Relaxed structures from a DFT study of an O vacancy near the interface of Si4O5N2 on Si(001)

They can include metastable forms and reference structures, such as a clean host or a free molecule. Learned potentials proposed many of the starting structures, and made any amorphous part.

A periodic cell (H12N44O107Si308), relaxed in HSE06:
471
Lattice="11.5491 11.5491 0 -11.5491 11.5491 0 -0.5436 -0.5228 28.8671" pbc="T T T"
O -0.631 7.289 0.145
O -0.634 18.809 0.148
O 3.3 11.316 0.346
O -11.157 11.354 0.331
O 0.394 11.354 0.334
O -8.247 11.321 0.35
Si -1.247 11.414 0.525
Si 10.3 11.413 0.526
Si -2.242 15.367 0.548
Si -2.247 3.828 0.574
O 5.147 6.031 0.614
Si -6.606 11.248 0.637
Si 4.941 11.245 0.628
O 5.152 17.581 0.619
Si 2.188 3.567 0.665
Si -6.972 7.541 0.683
Si 4.573 7.54 0.676
Si 2.202 15.116 0.675
Si -6.378 14.838 0.832
Si 5.181 14.84 0.83
Si -2.067 7.445 0.992
Si 2.274 7.588 1.046
Si -2.07 18.988 0.991
Si 2.277 19.136 1.045
Si -9.704 11.354 1.143
Si 1.847 11.353 1.144
Si -1.982 13.336 1.828
Si 9.567 13.336 1.833
O -5.996 8.076 1.87
O 5.561 8.078 1.852
Si 1.797 5.526 2.048
Si -1.99 9.57 1.975
Si 9.562 9.567 1.973
Si -6.067 13.011 2.142
Si 5.484 13.008 2.136
Si -6.082 16.786 2.051
Si 5.47 16.785 2.055
Si 1.806 17.075 2.054
Si -2.165 5.516 2.225
Si -9.707 13.382 2.247
Si -2.154 17.053 2.211
Si -6.014 9.668 2.307
Si 5.538 9.666 2.298
Si 1.849 13.38 2.252
Si 1.82 9.426 2.403
Si 1.82 20.975 2.401
Si -3.966 13.272 3.27
Si 7.583 13.271 3.27
Si -0.19 1.862 3.428
Si -4.15 5.604 3.425
Si -0.148 5.56 3.441
Si 7.622 9.65 3.398
Si -3.928 9.652 3.401
Si -0.188 13.411 3.424
Si -4.144 17.145 3.412
Si -0.144 17.108 3.438
Si 3.652 5.563 3.524
Si -0.209 9.456 3.533
Si 3.657 17.113 3.53
Si -0.208 21.004 3.532
Si -7.848 13.277 3.645
Si 3.708 13.274 3.646
Si -7.858 9.572 3.759
Si 3.696 9.571 3.755
Si -4.047 7.61 4.715
Si 7.505 7.604 4.706
Si -4.048 15.199 4.743
Si 7.502 15.2 4.745
Si -0.192 7.499 4.826
Si -3.965 11.487 4.827
Si -0.184 11.453 4.796
Si 7.587 11.485 4.825
Si 11.366 11.452 4.797
Si -0.191 19.046 4.825
Si -0.17 3.706 4.874
Si 3.702 7.518 4.887
Si -7.846 15.238 4.93
Si 3.706 15.236 4.932
Si -0.169 15.254 4.871
Si 3.703 19.068 4.891
Si -7.906 11.455 5.069
Si 3.65 11.452 5.068
Si -2.14 7.537 6.147
Si -2.141 19.085 6.144
Si -2.133 3.704 6.175
Si 1.749 3.689 6.248
Si 1.738 7.539 6.196
Si -5.903 7.562 6.197
Si 5.648 7.559 6.19
Si -5.888 11.433 6.233
Si 5.667 11.434 6.235
Si -2.072 11.451 6.202
Si 9.479 11.45 6.202
Si -5.9 15.226 6.226
Si 1.75 15.236 6.246
Si 5.651 15.227 6.229
Si -2.133 15.252 6.172
Si 1.738 19.088 6.197
Si -9.881 11.443 6.268
Si 1.671 11.44 6.263
Si -2.103 9.486 7.519
Si 1.711 9.48 7.542
Si 9.447 9.485 7.516
Si -2.129 17.183 7.547
Si 1.712 21.031 7.544
Si 1.725 1.79 7.627
Si -5.894 5.633 7.563
Si -2.125 5.636 7.55
Si 1.749 5.635 7.588
Si -5.926 9.49 7.564
Si 5.625 9.487 7.559
Si -5.92 13.323 7.607
Si -2.096 13.349 7.583
Si 1.726 13.335 7.622
Si 5.636 13.325 7.61
Si 9.457 13.349 7.585
Si -5.899 17.182 7.561
Si 1.749 17.183 7.585
Si -0.191 5.644 8.934
Si 3.701 5.643 8.925
Si -7.897 9.508 8.877
Si -4.006 9.501 8.922
Si -0.189 9.494 8.909
Si 3.653 9.503 8.873
Si 7.544 9.5 8.918
Si -7.868 13.316 8.934
Si 3.684 13.31 8.928
Si -0.193 17.191 8.928
Si 3.702 17.192 8.92
Si -0.189 21.046 8.909
Si -0.183 1.794 8.973
Si -4.008 5.642 8.958
Si -4.012 13.318 8.96
Si -0.184 13.336 8.966
Si 7.546 13.324 8.965
Si -4.014 17.189 8.955
Si -0.172 -0.149 10.319
Si -4.006 3.705 10.296
Si -0.168 3.714 10.308
Si 3.685 3.693 10.276
Si -7.886 7.607 10.257
Si -4.011 7.593 10.291
Si -0.171 7.599 10.28
Si 3.662 7.608 10.26
Si 7.533 7.592 10.285
Si -7.889 11.394 10.292
Si -4.022 11.398 10.338
Si -0.174 11.395 10.319
Si 3.66 11.386 10.287
Si 7.53 11.4 10.333
Si -4.033 15.247 10.287
Si 3.691 15.237 10.263
Si -0.174 15.257 10.294
Si -0.172 19.147 10.273
Si -2.09 3.683 11.65
Si -2.08 7.621 11.64
Si -5.964 7.676 11.61
Si 5.584 7.672 11.612
Si -2.112 15.209 11.614
Si 1.773 15.223 11.631
Si -5.955 15.257 11.647
Si 5.608 15.251 11.626
Si -2.084 19.171 11.628
Si 1.772 3.683 11.654
Si 1.749 7.574 11.66
Si -9.785 11.396 11.695
Si -5.986 11.408 11.674
Si -2.086 11.399 11.698
Si 1.763 11.385 11.691
Si 5.564 11.394 11.665
Si 9.464 11.414 11.694
Si 1.749 19.124 11.653
Si -6 5.711 12.844
Si -2.065 17.178 12.838
Si -2.031 5.654 12.891
Si 5.53 5.721 12.867
Si 1.764 5.615 12.984
Si -5.993 13.329 13.031
Si 1.745 13.319 13.049
Si 5.57 13.322 13.002
Si 1.76 17.152 12.957
Si -2.091 1.786 13.066
Si 1.746 1.776 13.068
Si -9.746 9.476 13.08
Si -5.934 9.538 13.113
Si -2.091 9.497 13.096
Si 1.802 9.471 13.09
Si 5.614 9.528 13.117
Si 9.451 9.508 13.076
Si -2.11 13.327 13.051
Si -4.025 5.795 14.044
Si -4.029 17.339 14.036
Si -0.21 17.006 14.241
Si -0.171 5.513 14.322
Si 3.687 5.723 14.341
Si 3.701 17.238 14.296
Si -0.141 9.421 14.429
Si -4.069 13.287 14.383
Si -0.189 13.28 14.425
Si 7.483 13.284 14.367
Si 3.678 13.386 14.411
Si -0.151 20.986 14.399
Si -0.173 1.747 14.461
Si -7.838 9.475 14.526
Si 3.71 9.462 14.536
Si -3.997 9.636 14.516
Si 7.558 9.634 14.512
Si -7.886 13.397 14.453
Si -4.231 3.868 15.267
Si -4.227 15.425 15.279
Si -0.127 18.927 15.526
Si -4.023 7.561 15.594
Si 7.524 7.555 15.584
Si -0.066 7.417 15.67
Si 3.603 15.373 15.728
Si 3.591 3.857 15.765
Si -11.735 11.333 15.809
Si -0.199 11.339 15.79
Si -7.823 11.47 15.815
Si 3.74 11.473 15.777
Si -0.272 15.18 15.82
Si -0.258 3.661 15.864
Si -7.813 7.481 15.862
Si 3.695 7.503 15.937
Si 7.621 11.549 16.044
Si -3.937 11.542 16.057
Si -2.503 3.862 16.735
Si -2.49 15.417 16.74
Si -2.072 7.088 16.783
Si -5.931 16.011 16.792
Si 5.613 16.001 16.781
Si -2.069 18.635 16.767
Si -5.774 6.802 16.944
Si 5.77 6.814 16.945
Si 1.688 18.429 16.915
Si -9.807 11.746 17.025
Si 1.75 11.776 16.957
H -9.828 13.245 17.029
H 1.73 13.274 16.968
Si 1.695 15.925 17.046
Si 1.701 4.444 17.121
Si 1.705 7.01 17.203
Si -5.982 11.52 17.311
Si 5.572 11.523 17.28
N -2.317 5.434 17.398
N -2.259 16.983 17.406
Si -1.881 11.49 17.47
Si 9.672 11.512 17.472
O -3.27 2.756 17.758
O -3.258 14.312 17.762
O -6.198 10.121 18.203
O 5.361 10.116 18.155
O 1.39 19.382 18.225
O -5.513 15.504 18.332
O 6.022 15.494 18.323
N -1.765 7.602 18.432
O -2.073 10.191 18.427
O 9.459 10.231 18.445
N -5.911 12.901 18.428
N 5.628 12.89 18.411
N -1.784 19.186 18.403
O -1.318 1.11 18.536
O -5.284 6.981 18.504
O 6.292 6.971 18.497
O -1.339 12.634 18.541
O 1.974 15.253 18.526
O 1.991 3.701 18.561
Si 6.878 14.141 18.589
Si -4.655 14.152 18.597
Si -1.903 5.973 18.943
Si -1.849 17.562 18.94
Si 1.835 11.467 19.268
O -0.506 5.33 19.449
Si 1.783 8.261 19.395
O 3.392 8.635 19.377
Si -2.161 8.916 19.419
Si -9.708 11.49 19.358
Si -2.169 20.487 19.413
Si -7.124 9.944 19.549
Si 4.405 9.91 19.474
O -0.422 16.996 19.454
O -8.13 8.668 19.566
N -7.993 11.447 19.611
N 3.542 11.415 19.573
Si 1.814 19.913 19.683
Si 4.518 12.841 19.771
Si -7.015 12.87 19.794
N 1.038 1.477 19.949
Si -4.437 7.069 19.886
N 1.158 9.908 19.855
N 1.042 13.007 19.896
Si -4.408 18.604 19.876
Si -0.688 1.306 20.037
Si 1.915 3.023 20.034
N -3.751 8.662 20.01
N 7.796 8.659 20.005
N -10.359 9.98 20.048
Si -0.676 12.824 20.029
Si 1.909 14.566 19.997
N -3.111 5.914 20.125
O 7.38 13.847 20.089
O -4.148 13.861 20.096
N -3.061 17.474 20.117
O 1.294 7.047 20.458
N 3.464 14.047 20.546
N -8.077 14.06 20.582
O -1.165 8.987 20.744
O 5.374 9.649 20.742
O 1.363 18.637 20.67
O -1.175 20.569 20.744
Si 0.399 5.661 20.759
O -6.135 9.711 20.802
O -3.99 11.244 20.815
O 7.514 11.224 20.806
Si 0.444 17.241 20.807
O -1.414 2.468 20.908
H 6.144 6.824 20.924
H -5.437 6.863 20.936
O -0.885 11.479 20.884
O 10.61 11.524 20.905
O -1.392 13.982 20.916
O 1.311 15.822 20.945
O 1.297 4.278 20.963
Si 6.972 9.719 21.045
Si -4.534 9.742 21.066
Si -0.038 10.122 21.093
Si -4.504 12.733 21.227
Si 7.019 12.718 21.217
Si -0.097 21.727 21.175
N -6.183 12.709 21.337
N 5.34 12.682 21.321
Si -2.556 5.64 21.725
Si -2.533 17.191 21.722
N -0.814 5.881 22.001
N -0.799 17.422 22.022
H -8.634 12.042 22.092
H 2.875 12.055 22.066
Si -7.67 13.144 22.076
Si 3.857 13.141 22.052
O -2.92 4.144 22.214
O -2.904 15.693 22.193
Si -2.317 2.651 22.265
Si -2.296 14.204 22.265
O 7.963 13.195 22.437
O -3.565 13.204 22.452
O -3.477 6.681 22.557
O 7.255 9.243 22.58
O -4.244 9.259 22.596
O 0.669 10.303 22.562
O -3.464 18.228 22.552
O -11.006 10.354 22.667
Si -4.338 7.81 23.315
Si 7.203 7.795 23.306
O -5.925 7.431 23.374
O 5.622 7.393 23.369
O -1.417 2.417 23.576
O -7.599 13.578 23.647
O 3.944 13.577 23.622
O -1.404 14.005 23.586
H 1.275 4.774 23.693
Si -0.604 6.167 23.696
H 1.24 16.273 23.724
Si -0.599 17.711 23.713
O -0.774 7.748 24.055
Si 1.03 10.852 24.078
O -0.757 19.292 24.076
Si -10.546 10.876 24.16
H -4.478 4.374 24.345
N 0.839 5.46 24.293
O 3.226 8.07 24.331
H -4.487 15.918 24.345
N 0.846 17.002 24.302
O -1.917 5.541 24.435
O -8.326 8.079 24.354
O -9.046 11.483 24.373
O 2.511 11.482 24.351
O -1.919 17.087 24.441
O 0.021 12.043 24.484
O 0.037 0.534 24.615
Si -6.844 7.51 24.703
Si 4.701 7.494 24.694
Si -1.075 1.646 24.949
N -3.733 7.75 24.917
Si -7.97 12.58 24.919
Si 3.583 12.582 24.899
Si -1.038 13.177 24.919
N -3.738 19.293 24.909
N 0.88 9.467 25.075
N 0.877 21.021 25.129
N -4.44 4.951 25.172
N -4.448 16.496 25.17
Si -3.171 6.092 25.306
Si -0.643 8.748 25.33
Si -3.178 17.636 25.305
O -6.939 6.028 25.387
O 4.599 6.017 25.387
O -6.643 11.805 25.429
O 4.908 11.805 25.412
Si -0.644 20.29 25.354
Si 2.189 8.483 25.528
O -1.765 9.895 25.462
O 9.781 9.89 25.472
Si -9.36 8.482 25.556
O -2.302 12.448 25.621
O 9.21 12.446 25.626
N -6.179 8.621 25.836
N 5.363 8.609 25.827
Si 1.336 5.535 25.947
O -0.548 2.758 25.985
Si -4.497 8.833 26.04
Si 7.043 8.824 26.033
N 7.262 10.545 26.038
N -4.277 10.555 26.042
O -0.45 14.248 25.97
Si 1.336 17.076 25.956
O -8.51 13.497 26.136
O 3.049 13.5 26.12
Si -5.809 5.143 26.176
O 1.807 7.059 26.202
Si -5.816 16.688 26.176
O 1.798 18.601 26.215
Si -2.643 11.005 26.267
Si 8.893 10.998 26.272
O 2.463 4.455 26.373
O 2.468 16.003 26.383
O 2.941 9.358 26.647
O -0.641 7.899 26.7
O -8.601 9.348 26.677
Si -5.628 11.463 26.665
Si 5.914 11.459 26.654
O -0.653 19.432 26.717
N -6.459 15.222 26.805
N 5.098 15.224 26.802
N -2.674 6.168 26.926
N -2.685 17.705 26.928
N -0.006 5.241 26.991
Si -8.154 14.837 27.013
Si 3.404 14.833 27.009
N -0.015 16.765 26.987
Si -7.102 9.095 27.191
Si 4.433 9.093 27.176
Si -0.407 3.605 27.347
O -5.083 12.846 27.312
O 6.457 12.839 27.306
Si -0.397 15.119 27.328
O -5.242 6.023 27.428
Si -1.085 6.507 27.41
O -5.252 17.572 27.426
Si -1.093 18.032 27.412
O 7.447 8.371 27.545
O -4.096 8.378 27.551
Si -3.911 6.796 27.939
N -6.462 10.537 27.893
N 5.077 10.532 27.88
O -2.324 11.002 27.86
O 9.214 10.999 27.865
Si -5.492 14.297 27.943
Si 6.067 14.294 27.937
Si -3.919 18.34 27.939
O 0.7 2.841 28.226
O 4.357 7.896 28.241
O -1.714 15.067 28.228
O -1.68 3.591 28.308
O -7.166 7.896 28.254
O 0.693 14.389 28.256
O -4.127 3.412 28.505
O -4.151 14.979 28.528
H 1.216 7.295 28.553
H 1.212 18.835 28.554
N -8.375 14.548 28.73
N 3.182 14.542 28.727
